Relaxed structures: I4/mcm Cr5B3(001) on R-3m Bi2Te3(0001)

3 cells of Cr5B3(001) on 5 of Bi2Te3(0001), with [110] along [10-10]; the film is strained by −0.4% and −4.2% in the plane and +1.8% along its normal. The learned potential PET-MAD placed the film on the substrate, for up to three pairs of terminations. DFT then relaxed up to 6 Å on each side of the interface, with the rest of the substrate held and the rest of the film rigid, and the same atoms of each slab alone.

The interface (54 B, 30 Bi, 90 Cr and 45 Te atoms), relaxed in r2SCAN+rVV10:
219
Lattice="0 7.6092 0 -10.983 -3.8046 0 0 0 57.6" pbc="T T F"
Te -10.976 -3.8 6.535
Te -8.779 0.005 6.535
Te -4.386 0.005 6.535
Te -6.583 3.81 6.535
Te -2.189 3.81 6.535
Bi -8.78 -2.531 8.243
Bi -10.976 1.273 8.243
Bi -6.583 1.273 8.243
Bi -2.19 1.273 8.243
Bi -4.386 5.078 8.243
Te -10.979 -1.264 10.307
Te -6.586 -1.264 10.307
Te -8.783 2.54 10.307
Te -4.39 2.54 10.307
Te -2.193 6.345 10.307
Bi -8.786 0 12.343
Bi -4.393 0 12.343
Bi 0 0 12.343
Bi -6.59 3.805 12.343
Bi -2.197 3.805 12.343
Te -8.786 -2.536 14.062
Te -6.59 1.268 14.062
Te -2.197 1.268 14.062
Te -4.393 5.073 14.062
Te 0 5.073 14.062
Te -6.59 -1.268 17.075
Te -8.786 2.536 17.075
Te -4.393 2.536 17.075
Te 0 2.536 17.075
Te -2.197 6.341 17.075
Bi -8.786 0 18.794
Bi -4.393 0 18.794
Bi 0 0 18.794
Bi -6.59 3.805 18.794
Bi -2.197 3.805 18.794
Te -8.786 -2.536 20.832
Te -6.59 1.268 20.832
Te -2.197 1.268 20.832
Te -4.393 5.073 20.832
Te 0 5.073 20.832
Bi -6.59 -1.268 22.87
Bi -8.786 2.536 22.87
Bi -4.393 2.536 22.87
Bi 0 2.536 22.87
Bi -2.197 6.341 22.87
Te -8.786 0 24.589
Te -4.393 0 24.589
Te 0 0 24.589
Te -6.59 3.805 24.589
Te -2.197 3.805 24.589
Te -8.786 -2.536 27.602
Te -6.59 1.268 27.602
Te -2.197 1.268 27.602
Te -4.393 5.073 27.602
Te 0 5.073 27.602
Bi -6.59 -1.268 29.321
Bi -8.786 2.536 29.321
Bi -4.393 2.536 29.321
Bi 0 2.536 29.321
Bi -2.197 6.341 29.321
Te -6.588 3.815 31.34
Te -2.173 3.769 31.34
Te -0.019 7.58 31.337
Te -4.419 -0.103 31.448
Te -8.791 -0.1 31.478
Bi -6.615 1.336 32.872
Bi -2.389 1.483 33.202
Bi -10.745 1.538 33.264
Bi -3.725 3.659 35.201
Bi -9.306 3.788 35.221
Te -6.537 5.285 35.304
Te -0.305 2.542 35.372
Te -1.95 6.376 35.368
Te -8.401 0.645 35.753
Te -4.857 0.653 35.752
Cr -10.338 -2.635 37.513
Cr -7.891 -1.311 37.467
Cr -5.374 -1.305 37.481
Cr -10.276 0.025 37.515
Cr -2.991 0.024 37.517
Cr -9.002 2.47 37.505
Cr -4.274 2.471 37.515
Cr -1.709 2.536 37.492
Cr -6.642 3.882 37.534
Cr -2.936 4.975 37.513
Cr -0.585 6.327 37.506
Cr -6.628 1.174 37.573
B -6.636 -2.18 38.942
B -9.444 -1.312 38.883
B -3.828 -1.306 38.889
B -6.638 -0.429 38.904
Cr -1.13 0.611 38.876
B -10.297 1.615 38.906
B -2.973 1.62 38.903
B -7.499 2.506 38.923
B -5.779 2.513 38.924
B -0.186 2.519 38.924
B -10.28 3.392 38.915
B -2.993 3.394 38.922
Cr -8.453 4.407 38.885
Cr -4.816 4.411 38.888
Cr -1.159 4.418 38.867
B -2.106 6.322 38.929
Cr -8.474 0.586 38.993
Cr -4.801 0.592 39.011
Cr -10.3 -2.588 40.401
Cr -7.897 -1.315 40.411
Cr -5.379 -1.313 40.412
Cr -10.312 -0.008 40.402
Cr -2.966 -0.004 40.402
Cr -6.635 1.213 40.418
Cr -9.054 2.514 40.419
Cr -4.219 2.514 40.422
Cr -1.736 2.508 40.419
Cr -6.64 3.787 40.422
Cr -2.971 5.023 40.404
Cr -0.554 6.311 40.42
B -8.474 0.598 41.424
B -4.8 0.6 41.429
B -1.141 0.605 41.435
B -8.47 4.406 41.439
B -4.806 4.408 41.438
B -1.151 4.409 41.44
Cr -9.049 -1.301 42.46
Cr -4.227 -1.301 42.461
Cr -6.637 0.003 42.482
Cr -10.298 1.2 42.484
Cr -2.976 1.201 42.484
Cr -7.888 2.503 42.461
Cr -5.388 2.504 42.46
Cr -0.566 2.503 42.461
Cr -10.298 3.807 42.482
Cr -2.976 3.807 42.482
Cr -6.637 5.005 42.484
Cr -1.727 6.308 42.46
B -10.299 -2.196 43.941
B -7.511 -1.301 43.94
B -5.764 -1.299 43.941
B -10.297 -0.405 43.94
B -2.975 -0.405 43.94
Cr -8.467 0.603 43.941
Cr -4.808 0.602 43.941
Cr -1.145 0.603 43.941
B -6.638 1.609 43.941
B -9.425 2.505 43.941
B -3.85 2.504 43.94
B -2.103 2.505 43.941
B -6.636 3.4 43.94
Cr -8.469 4.407 43.941
Cr -4.806 4.407 43.941
Cr -1.147 4.407 43.941
B -2.977 5.413 43.941
B -0.189 6.308 43.94
Cr -9.05 -1.3 45.421
Cr -4.224 -1.3 45.421
Cr -6.636 0.001 45.4
Cr -10.298 1.202 45.399
Cr -2.976 1.202 45.399
Cr -7.885 2.504 45.421
Cr -5.389 2.505 45.421
Cr -0.563 2.505 45.421
Cr -10.297 3.805 45.4
Cr -2.976 3.805 45.4
Cr -6.637 5.006 45.399
Cr -1.728 6.309 45.421
B -8.467 0.602 46.442
B -4.807 0.603 46.443
B -1.146 0.602 46.442
B -8.468 4.407 46.443
B -4.807 4.406 46.442
B -1.146 4.407 46.443
Cr -10.299 -2.601 47.48
Cr -7.888 -1.3 47.459
Cr -5.388 -1.3 47.458
Cr -10.298 0 47.478
Cr -2.976 0 47.478
Cr -6.638 1.204 47.48
Cr -9.049 2.505 47.458
Cr -4.227 2.504 47.459
Cr -1.727 2.505 47.458
Cr -6.637 3.805 47.478
Cr -2.977 5.009 47.48
Cr -0.566 6.309 47.459
Cr -8.468 0.604 48.865
Cr -4.808 0.603 48.864
Cr -1.147 0.604 48.865
Cr -8.469 4.408 48.864
Cr -4.807 4.408 48.865
Cr -1.147 4.408 48.864
B -6.638 -2.181 48.98
B -9.434 -1.3 48.976
B -3.841 -1.3 48.976
B -6.638 -0.42 48.981
B -10.299 1.624 48.98
B -2.977 1.624 48.98
B -7.502 2.505 48.976
B -5.773 2.505 48.976
B -0.18 2.505 48.976
B -10.299 3.384 48.981
B -2.977 3.384 48.981
B -2.112 6.309 48.976
Cr -10.298 -2.645 50.419
Cr -7.935 -1.3 50.443
Cr -5.342 -1.3 50.443
Cr -10.298 0.046 50.42
Cr -2.976 0.046 50.42
Cr -6.637 1.159 50.419
Cr -9.003 2.504 50.443
Cr -4.274 2.505 50.443
Cr -1.681 2.504 50.443
Cr -6.637 3.85 50.42
Cr -2.976 4.964 50.419
Cr -0.613 6.31 50.443
B -8.467 0.602 51.061
B -4.807 0.602 51.061
B -1.145 0.602 51.061
B -8.468 4.407 51.061
B -4.806 4.407 51.061
B -1.146 4.407 51.061

The strained slab of I4/mcm Cr5B3(001) alone (54 B and 90 Cr atoms), relaxed in r2SCAN+rVV10:
144
Lattice="0 7.6092 0 -10.983 -3.8046 0 0 0 26.88" pbc="T T F"
Cr -10.315 -2.648 6.699
Cr -7.917 -1.314 6.686
Cr -5.382 -1.302 6.686
Cr -10.307 0.032 6.699
Cr -2.985 0.032 6.699
Cr -6.653 1.157 6.699
Cr -9.043 2.503 6.686
Cr -4.256 2.491 6.686
Cr -1.721 2.503 6.686
Cr -6.645 3.837 6.7
Cr -2.993 4.961 6.7
Cr -0.595 6.295 6.686
Cr -8.48 0.595 7.997
Cr -4.819 0.594 7.993
Cr -1.158 0.595 7.998
Cr -8.48 4.399 7.993
Cr -4.819 4.399 7.999
Cr -1.158 4.399 7.992
B -6.649 -2.187 8.079
B -9.451 -1.309 8.06
B -3.848 -1.307 8.061
B -6.651 -0.429 8.079
B -10.31 1.618 8.079
B -2.988 1.618 8.079
B -7.509 2.498 8.06
B -5.79 2.496 8.061
B -0.187 2.498 8.06
B -10.312 3.376 8.079
B -2.99 3.376 8.079
B -2.129 6.3 8.06
Cr -10.309 -2.606 9.549
Cr -10.312 -0.01 9.549
Cr -2.99 -0.01 9.549
Cr -6.648 1.199 9.549
Cr -6.652 3.795 9.549
Cr -2.987 5.003 9.549
Cr -7.911 -1.307 9.562
Cr -5.389 -1.309 9.562
Cr -9.05 2.496 9.562
Cr -4.25 2.497 9.562
Cr -1.728 2.496 9.562
Cr -0.589 6.302 9.562
B -8.48 0.594 10.579
B -4.819 0.595 10.58
B -1.158 0.595 10.579
B -8.48 4.399 10.581
B -4.819 4.399 10.578
B -1.158 4.399 10.581
Cr -9.061 -1.308 11.603
Cr -4.239 -1.308 11.604
Cr -6.649 -0.004 11.625
Cr -10.311 1.193 11.627
Cr -2.989 1.193 11.627
Cr -7.9 2.496 11.604
Cr -5.4 2.497 11.603
Cr -0.578 2.496 11.604
Cr -10.31 3.8 11.625
Cr -2.988 3.8 11.625
Cr -6.65 4.998 11.627
Cr -1.739 6.301 11.603
B -10.311 -2.203 13.084
B -7.523 -1.308 13.083
B -5.776 -1.307 13.084
B -10.309 -0.412 13.083
B -2.987 -0.412 13.083
Cr -8.479 0.596 13.084
Cr -4.82 0.595 13.084
Cr -1.157 0.596 13.084
B -6.65 1.602 13.084
B -9.437 2.498 13.084
B -3.862 2.497 13.083
B -2.115 2.498 13.084
B -6.648 3.393 13.083
Cr -8.481 4.4 13.084
Cr -4.818 4.4 13.084
Cr -1.159 4.4 13.084
B -2.989 5.406 13.084
B -0.201 6.301 13.083
Cr -6.649 -0.007 14.542
Cr -10.311 1.195 14.541
Cr -2.989 1.195 14.541
Cr -10.31 3.798 14.542
Cr -2.988 3.798 14.542
Cr -6.65 4.999 14.541
Cr -9.062 -1.307 14.564
Cr -4.237 -1.307 14.564
Cr -7.898 2.497 14.564
Cr -5.401 2.498 14.564
Cr -0.576 2.497 14.564
Cr -1.74 6.302 14.564
B -8.48 0.595 15.585
B -4.819 0.596 15.585
B -1.158 0.595 15.585
B -8.481 4.4 15.585
B -4.819 4.399 15.585
B -1.159 4.4 15.585
Cr -10.311 -2.608 16.622
Cr -7.9 -1.308 16.601
Cr -5.4 -1.307 16.601
Cr -10.311 -0.007 16.621
Cr -2.989 -0.007 16.621
Cr -6.65 1.197 16.622
Cr -9.061 2.498 16.601
Cr -4.239 2.497 16.601
Cr -1.739 2.498 16.601
Cr -6.65 3.798 16.621
Cr -2.989 5.002 16.622
Cr -0.578 6.302 16.601
Cr -8.481 0.596 18.007
Cr -4.82 0.596 18.007
Cr -1.159 0.596 18.007
Cr -8.481 4.401 18.007
Cr -4.82 4.401 18.007
Cr -1.159 4.401 18.007
B -6.65 -2.188 18.123
B -9.446 -1.307 18.119
B -3.853 -1.307 18.119
B -6.65 -0.427 18.124
B -10.311 1.617 18.123
B -2.989 1.617 18.123
B -7.514 2.498 18.119
B -5.785 2.498 18.119
B -0.192 2.498 18.119
B -10.311 3.377 18.124
B -2.989 3.377 18.124
B -2.124 6.302 18.119
Cr -10.31 -2.652 19.562
Cr -7.947 -1.307 19.586
Cr -5.354 -1.308 19.586
Cr -10.31 0.038 19.563
Cr -2.988 0.038 19.563
Cr -6.649 1.152 19.562
Cr -9.015 2.497 19.586
Cr -4.286 2.498 19.586
Cr -1.693 2.497 19.586
Cr -6.649 3.843 19.563
Cr -2.988 4.957 19.562
Cr -0.625 6.303 19.586
B -8.479 0.595 20.204
B -4.819 0.595 20.204
B -1.157 0.595 20.204
B -8.48 4.4 20.204
B -4.818 4.4 20.204
B -1.158 4.4 20.204

The interface (54 B, 30 Bi, 90 Cr and 45 Te atoms), relaxed in r2SCAN+rVV10:
219
Lattice="0 7.6092 0 -10.983 -3.8046 0 0 0 60.48" pbc="T T F"
Te -10.976 -3.8 7.782
Te -8.779 0.005 7.782
Te -4.386 0.005 7.782
Te -6.583 3.81 7.782
Te -2.189 3.81 7.782
Bi -8.78 -2.531 9.489
Bi -10.976 1.273 9.489
Bi -6.583 1.273 9.489
Bi -2.19 1.273 9.489
Bi -4.386 5.078 9.489
Te -10.979 -1.264 11.553
Te -6.586 -1.264 11.553
Te -8.783 2.54 11.553
Te -4.39 2.54 11.553
Te -2.193 6.345 11.553
Bi -8.786 0 13.589
Bi -4.393 0 13.589
Bi 0 0 13.589
Bi -6.59 3.805 13.589
Bi -2.197 3.805 13.589
Te -8.786 -2.536 15.308
Te -6.59 1.268 15.308
Te -2.197 1.268 15.308
Te -4.393 5.073 15.308
Te 0 5.073 15.308
Te -6.59 -1.268 18.321
Te -8.786 2.536 18.321
Te -4.393 2.536 18.321
Te 0 2.536 18.321
Te -2.197 6.341 18.321
Bi -8.786 0 20.04
Bi -4.393 0 20.04
Bi 0 0 20.04
Bi -6.59 3.805 20.04
Bi -2.197 3.805 20.04
Te -8.786 -2.536 22.078
Te -6.59 1.268 22.078
Te -2.197 1.268 22.078
Te -4.393 5.073 22.078
Te 0 5.073 22.078
Bi -6.59 -1.268 24.117
Bi -8.786 2.536 24.117
Bi -4.393 2.536 24.117
Bi 0 2.536 24.117
Bi -2.197 6.341 24.117
Te -8.786 0 25.836
Te -4.393 0 25.836
Te 0 0 25.836
Te -6.59 3.805 25.836
Te -2.197 3.805 25.836
Te -8.786 -2.536 28.848
Te -6.59 1.268 28.848
Te -2.197 1.268 28.848
Te -4.393 5.073 28.848
Te 0 5.073 28.848
Bi -6.59 -1.268 30.567
Bi -8.786 2.536 30.567
Bi -4.393 2.536 30.567
Bi 0 2.536 30.567
Bi -2.197 6.341 30.567
Te -8.774 -0.098 32.64
Te -4.232 0.105 32.555
Te -2.215 3.744 32.626
Te -10.981 3.797 32.636
Te -6.573 3.839 32.658
Bi -0.034 5.044 34.002
Bi -6.273 0.87 34.547
Bi -5.091 5.576 34.572
Bi -0.08 2.186 36.722
Bi -4.226 3.032 36.709
Te -3.718 -0.006 36.913
Te -10.09 2.963 36.946
Te -7.133 3.933 36.876
Te -7.944 -0.418 36.953
Te -1.745 4.954 37.296
B -9.036 1.174 38.319
B -1.739 1.165 38.332
B -5.336 5.039 38.331
Cr -7.243 -2.059 38.948
Cr -10.846 -3.208 39.019
Cr -9.601 -0.722 39.004
Cr -2.282 -0.728 39.049
Cr -3.615 1.664 39.046
Cr -8.509 3.071 39.024
Cr -1.208 3.068 39.046
Cr -4.832 -0.751 39.077
Cr -10.897 1.735 39.078
Cr -5.907 3.141 39.061
Cr -3.541 4.404 39.086
Cr -7.205 0.632 39.164
Cr -9.053 -2.628 40.536
B -10.876 -1.617 40.466
B -8.082 -0.74 40.473
B -6.357 -0.746 40.485
B -10.876 0.145 40.465
B -3.556 0.145 40.512
Cr -9.031 1.17 40.538
Cr -1.725 1.17 40.537
B -7.203 2.221 40.491
B -10.009 3.075 40.486
B -4.414 3.061 40.488
B -2.698 3.06 40.478
B -7.228 3.979 40.467
B -3.555 5.992 40.487
B -0.751 6.88 40.47
Cr -5.388 1.172 40.564
Cr -5.394 4.966 40.575
Cr -1.726 4.973 40.618
Cr -10.873 -3.244 41.965
Cr -7.227 -2.026 41.968
Cr -9.631 -0.733 41.987
Cr -4.801 -0.726 42.003
Cr -2.306 -0.726 41.994
Cr -7.213 0.55 41.992
Cr -10.869 1.787 41.976
Cr -3.551 1.79 41.986
Cr -8.455 3.081 41.992
Cr -5.979 3.075 42
Cr -1.133 3.07 41.992
Cr -3.564 4.357 41.978
B -9.049 -2.632 43.021
B -9.043 1.173 43.015
B -5.385 1.175 43.02
B -1.72 1.171 43.018
B -5.39 4.977 43.016
B -1.722 4.974 43.011
Cr -8.466 -0.731 44.039
Cr -5.966 -0.731 44.038
Cr -9.627 3.074 44.038
Cr -4.805 3.074 44.039
Cr -2.305 3.074 44.038
Cr -1.144 6.878 44.039
Cr -10.876 -2.034 44.062
Cr -10.876 0.573 44.06
Cr -3.554 0.573 44.06
Cr -7.215 1.771 44.062
Cr -7.215 4.378 44.06
Cr -3.555 5.575 44.062
B -10.875 -3.639 45.518
Cr -9.045 -2.632 45.519
B -7.216 -1.625 45.519
B -10.003 -0.729 45.519
B -4.428 -0.731 45.518
B -2.681 -0.729 45.519
B -7.214 0.165 45.518
Cr -9.047 1.172 45.519
Cr -5.384 1.173 45.519
Cr -1.725 1.172 45.519
B -10.877 2.179 45.519
B -3.555 2.179 45.519
B -8.089 3.074 45.518
B -6.342 3.075 45.519
B -0.767 3.074 45.518
B -3.553 3.97 45.518
Cr -5.386 4.977 45.519
Cr -1.723 4.978 45.519
Cr -10.877 -2.033 46.977
Cr -8.463 -0.73 46.999
Cr -5.967 -0.73 46.999
Cr -10.876 0.571 46.978
Cr -3.554 0.571 46.978
Cr -7.215 1.772 46.977
Cr -9.628 3.075 46.999
Cr -4.802 3.075 46.999
Cr -2.306 3.075 46.999
Cr -7.215 4.375 46.978
Cr -3.555 5.577 46.977
Cr -1.141 6.879 46.999
B -9.046 -2.633 48.002
B -9.045 1.172 48.024
B -5.385 1.172 48.002
B -1.723 1.172 48.024
B -5.384 4.977 48.024
B -1.724 4.977 48.002
Cr -9.622 -0.736 49.033
Cr -4.81 -0.725 49.032
Cr -2.3 -0.736 49.033
Cr -8.471 3.08 49.032
Cr -5.961 3.069 49.033
Cr -1.149 3.08 49.032
Cr -10.87 -3.23 49.051
Cr -7.222 -2.035 49.051
Cr -7.208 0.574 49.051
Cr -10.883 1.769 49.051
Cr -3.561 1.769 49.051
Cr -3.548 4.379 49.051
B -10.872 -1.612 50.528
B -8.076 -0.724 50.533
B -6.352 -0.737 50.534
B -10.881 0.151 50.527
B -3.559 0.151 50.527
Cr -9.046 1.172 50.484
Cr -1.724 1.172 50.484
B -7.211 2.192 50.528
B -10.012 3.067 50.534
B -4.415 3.08 50.533
B -2.691 3.067 50.534
B -7.22 3.955 50.527
Cr -5.385 4.977 50.484
B -3.55 5.997 50.528
B -0.754 6.885 50.533
Cr -9.046 -2.632 50.552
Cr -5.385 1.173 50.552
Cr -1.724 4.977 50.552
Cr -10.861 -3.199 51.933
Cr -7.23 -2.07 51.933
Cr -4.824 -0.782 51.947
Cr -9.607 -0.679 51.946
Cr -2.285 -0.679 51.946
Cr -7.2 0.606 51.933
Cr -10.89 1.735 51.933
Cr -3.569 1.735 51.933
Cr -8.485 3.023 51.947
Cr -1.163 3.023 51.947
Cr -5.946 3.126 51.946
Cr -3.539 4.411 51.933
B -9.044 1.172 52.667
B -1.722 1.172 52.667
B -5.383 4.977 52.667

The strained slab of I4/mcm Cr5B3(001) alone (54 B and 90 Cr atoms), relaxed in r2SCAN+rVV10:
144
Lattice="0 7.6092 0 -10.983 -3.8046 0 0 0 28" pbc="T T F"
B -9.013 1.189 6.81
B -1.692 1.189 6.81
B -5.352 4.993 6.81
Cr -10.819 -3.171 7.594
Cr -7.208 -2.061 7.594
Cr -4.82 -0.771 7.563
Cr -9.546 -0.656 7.563
Cr -2.224 -0.656 7.563
Cr -7.157 0.634 7.594
Cr -10.869 1.744 7.594
Cr -3.547 1.744 7.594
Cr -8.481 3.033 7.562
Cr -1.159 3.033 7.562
Cr -5.885 3.149 7.563
Cr -3.497 4.438 7.594
Cr -9.013 -2.616 8.987
B -10.837 -1.591 8.962
B -8.04 -0.704 8.965
B -6.325 -0.723 8.965
B -10.85 0.164 8.963
B -3.528 0.164 8.963
Cr -9.013 1.189 8.995
Cr -5.352 1.189 8.988
Cr -1.691 1.189 8.995
B -7.176 2.213 8.963
B -9.986 3.081 8.965
B -4.379 3.1 8.965
B -2.665 3.081 8.965
B -7.189 3.969 8.963
Cr -5.352 4.993 8.995
Cr -1.691 4.993 8.987
B -3.515 6.018 8.963
B -0.718 6.905 8.965
Cr -10.839 -3.227 10.466
Cr -7.188 -2.005 10.466
Cr -9.597 -0.72 10.475
Cr -4.768 -0.707 10.475
Cr -2.275 -0.72 10.476
Cr -7.178 0.578 10.466
Cr -10.849 1.799 10.466
Cr -3.527 1.799 10.466
Cr -8.429 3.098 10.475
Cr -5.936 3.084 10.476
Cr -1.107 3.098 10.475
Cr -3.517 4.383 10.466
B -9.014 -2.616 11.507
B -9.013 1.189 11.486
B -5.353 1.189 11.507
B -1.691 1.189 11.486
B -5.352 4.993 11.486
B -1.692 4.993 11.507
Cr -10.844 -2.017 12.542
Cr -8.434 -0.714 12.52
Cr -5.934 -0.714 12.519
Cr -10.843 0.59 12.54
Cr -3.521 0.59 12.54
Cr -7.183 1.788 12.542
Cr -9.594 3.091 12.519
Cr -4.772 3.091 12.52
Cr -2.272 3.091 12.519
Cr -7.182 4.395 12.54
Cr -3.522 5.592 12.542
Cr -1.111 6.895 12.52
B -10.842 -3.622 13.998
Cr -9.012 -2.615 14
B -7.183 -1.608 13.999
B -9.97 -0.712 13.999
B -4.395 -0.714 13.998
B -2.648 -0.712 13.999
B -7.181 0.182 13.998
Cr -9.014 1.189 13.999
Cr -5.351 1.19 14
Cr -1.692 1.189 13.999
B -10.844 2.196 13.999
B -3.522 2.196 13.999
B -8.056 3.091 13.998
B -6.309 3.092 13.999
B -0.734 3.091 13.998
B -3.52 3.987 13.998
Cr -5.353 4.994 13.999
Cr -1.69 4.995 14
Cr -10.844 -2.016 15.457
Cr -8.431 -0.713 15.479
Cr -5.934 -0.713 15.479
Cr -10.843 0.588 15.458
Cr -3.521 0.588 15.458
Cr -7.183 1.789 15.457
Cr -9.595 3.092 15.479
Cr -4.77 3.092 15.479
Cr -2.273 3.092 15.479
Cr -7.182 4.392 15.458
Cr -3.522 5.594 15.457
Cr -1.109 6.896 15.479
B -9.013 -2.616 16.482
B -9.012 1.189 16.504
B -5.352 1.189 16.482
B -1.69 1.189 16.504
B -5.351 4.994 16.504
B -1.691 4.993 16.482
Cr -10.837 -3.213 17.531
Cr -7.189 -2.018 17.531
Cr -9.589 -0.719 17.513
Cr -4.777 -0.708 17.512
Cr -2.267 -0.719 17.513
Cr -7.176 0.591 17.531
Cr -10.85 1.786 17.531
Cr -3.528 1.786 17.531
Cr -8.438 3.097 17.512
Cr -5.928 3.086 17.513
Cr -1.116 3.097 17.512
Cr -3.515 4.396 17.531
Cr -9.013 -2.615 19.033
B -10.84 -1.596 19.009
B -8.043 -0.707 19.013
B -6.319 -0.72 19.014
B -10.848 0.168 19.007
B -3.526 0.168 19.007
Cr -9.013 1.189 18.964
Cr -5.352 1.19 19.033
Cr -1.691 1.189 18.964
B -7.179 2.209 19.009
B -9.98 3.084 19.014
B -4.382 3.097 19.013
B -2.658 3.084 19.014
B -7.187 3.972 19.007
Cr -5.352 4.994 18.964
Cr -1.691 4.994 19.033
B -3.518 6.014 19.009
B -0.721 6.902 19.013
Cr -10.828 -3.182 20.414
Cr -7.197 -2.053 20.413
Cr -4.791 -0.765 20.428
Cr -9.574 -0.662 20.426
Cr -2.252 -0.662 20.426
Cr -7.167 0.623 20.414
Cr -10.858 1.752 20.413
Cr -3.536 1.752 20.413
Cr -8.452 3.04 20.428
Cr -1.13 3.04 20.428
Cr -5.913 3.143 20.426
Cr -3.506 4.428 20.414
B -9.012 1.189 21.147
B -1.69 1.189 21.147
B -5.351 4.994 21.147
